Relaxed crystal structures

SrIrSnH2 (P63/mmc), relaxed in r2SCAN:
{"group": "P6_3/mmc", "cell": {"a": 4.567, "c": 9.109}, "sites": [["Sr", "2a", 0, 0, 0], ["Ir", "2c", "1/3", "2/3", 0.25], ["Sn", "2d", "1/3", "2/3", 0.75], ["H", "4f", "1/3", "2/3", 0.0653]]}

Ni4SnAs3 (P-6m2), relaxed in r2SCAN:
{"group": "P-6m2", "cell": {"a": 3.652, "c": 10.24}, "sites": [["Ni", "2g", 0, 0, 0.1404], ["Ni", "2g", 0, 0, 0.3795], ["Sn", "1c", "1/3", "2/3", 0], ["As", "1d", "1/3", "2/3", 0.5], ["As", "2i", "2/3", "1/3", 0.2533]]}

Ca3Au7Sn2Ge2 (Imm2), relaxed in r2SCAN:
{"group": "Imm2", "cell": {"a": 4.474, "b": 13.111, "c": 10.081}, "sites": [["Ca", "2a", 0, 0, 0], ["Ca", "4d", 0, 0.3071, 0.031], ["Au", "2a", 0, 0, 0.5315], ["Au", "2b", 0, 0.5, 0.2138], ["Au", "2b", 0, 0.5, 0.8439], ["Au", "4d", 0, 0.1376, 0.7604], ["Au", "4d", 0, 0.3492, 0.6271], ["Sn", "4d", 0, 0.1303, 0.292], ["Ge", "4d", 0, 0.3287, 0.3785]]}

ScPt6Sn (P4/mmm), relaxed in r2SCAN:
{"group": "P4/mmm", "cell": {"a": 3.998, "c": 8.021}, "sites": [["Sc", "1a", 0, 0, 0], ["Pt", "1c", 0.5, 0.5, 0], ["Pt", "1d", 0.5, 0.5, 0.5], ["Pt", "4i", 0, 0.5, 0.2456], ["Sn", "1b", 0, 0, 0.5]]}

ScPt6Sn (Fm-3m), relaxed in r2SCAN:
{"group": "Fm-3m", "cell": {"a": 8.003}, "sites": [["Sc", "4a", 0, 0, 0], ["Sn", "4b", 0.5, 0.5, 0.5], ["Pt", "24d", 0, 0.25, 0.25]]}
